Relaxed structures: MoSSe on In2Se3-tet

In the stack, the two sheets are strained by up to about 3% to share a cell.

The stack (In24Mo19S19Se55), relaxed in r2SCAN+rVV10:
117
Lattice="14.0466 0 0 7.0233 12.1647 0 0 0 27.4841" pbc="T T F"
Se 0 0 7.012
Se 7.023 0 7.013
Se 3.512 2.028 7.009
Se 10.535 2.028 7.009
Se 7.023 4.055 7.01
Se 14.047 4.055 7.009
Se 3.512 6.082 7.013
Se 10.535 6.082 7.013
Se 7.024 8.11 7.009
Se 14.047 8.11 7.01
Se 10.535 10.137 7.009
Se 17.558 10.137 7.01
In 4.681 0 8.314
In 11.705 0 8.314
In 1.171 2.028 8.315
In 8.194 2.028 8.314
In 4.683 4.054 8.314
In 11.706 4.054 8.314
In 8.193 6.082 8.314
In 15.217 6.082 8.314
In 4.683 8.11 8.314
In 11.705 8.11 8.314
In 8.194 10.137 8.314
In 15.218 10.137 8.314
Se 2.342 0.001 9.993
Se 9.365 0 9.992
Se 5.851 2.029 9.993
Se 12.876 2.026 9.993
Se 2.34 4.054 9.993
Se 9.364 4.054 9.994
Se 5.853 6.083 9.994
Se 12.875 6.081 9.992
Se 9.365 8.11 9.994
Se 16.388 8.11 9.992
Se 5.855 10.137 9.992
Se 12.876 10.138 9.992
In 2.339 0.003 12.506
In 9.368 0.005 12.505
In 5.85 2.034 12.506
In 12.878 2.027 12.506
In 2.34 4.05 12.506
In 9.363 4.055 12.507
In 5.857 6.08 12.507
In 12.872 6.077 12.505
In 9.362 8.11 12.507
In 16.391 8.107 12.504
In 5.859 10.138 12.505
In 12.871 10.14 12.504
Se 0.004 0.001 13.743
Se 7.024 0.009 13.727
Se 3.509 2.029 13.743
Se 10.54 2.029 13.739
Se 14.044 4.049 13.739
Se 7.024 4.056 13.744
Se 3.513 6.073 13.733
Se 10.529 6.081 13.739
Se 7.026 8.109 13.741
Se 14.042 8.107 13.722
Se 10.529 10.143 13.736
Se 17.566 10.137 13.726
Se 15.096 1.88 17.247
Se 4.011 0.589 17.256
Se 9.544 1.228 17.265
Se 6.592 2.509 17.258
Se 12.138 3.158 17.253
Se 3.636 3.803 17.254
Se 9.182 4.437 17.252
Se 14.732 5.088 17.265
Se 6.221 5.723 17.255
Se 11.78 6.363 17.265
Se 17.308 7.011 17.274
Se 8.817 7.641 17.254
Se 14.362 8.284 17.287
Se 5.846 8.924 17.261
Se 11.411 9.554 17.271
Se 16.934 10.2 17.282
Se 8.443 10.839 17.252
Se 13.987 11.471 17.281
Se 19.524 12.12 17.256
Mo 0.309 0.171 18.95
Mo 5.853 0.808 18.965
Mo 11.398 1.452 18.957
Mo 2.898 2.09 18.951
Mo 8.441 2.731 18.958
Mo 13.988 3.372 18.953
Mo 5.485 4.011 18.954
Mo 11.03 4.652 18.955
Mo 16.577 5.293 18.964
Mo 8.073 5.932 18.953
Mo 13.62 6.572 18.973
Mo 5.116 7.215 18.962
Mo 10.661 7.851 18.963
Mo 16.205 8.494 18.983
Mo 7.702 9.133 18.955
Mo 13.247 9.771 18.982
Mo 18.791 10.416 18.966
Mo 10.29 11.052 18.958
Mo 15.832 11.694 18.977
S 4.002 0.597 20.487
S 9.552 1.242 20.493
S 15.097 1.876 20.48
S 6.592 2.521 20.487
S 12.141 3.159 20.484
S 3.639 3.794 20.485
S 9.182 4.44 20.484
S 14.728 5.073 20.492
S 6.226 5.717 20.484
S 11.766 6.356 20.491
S 17.32 6.996 20.499
S 8.809 7.638 20.485
S 14.357 8.276 20.509
S 5.858 8.922 20.49
S 11.392 9.56 20.497
S 16.948 10.203 20.503
S 8.44 10.841 20.482
S 13.983 11.483 20.503
S 19.534 12.126 20.486
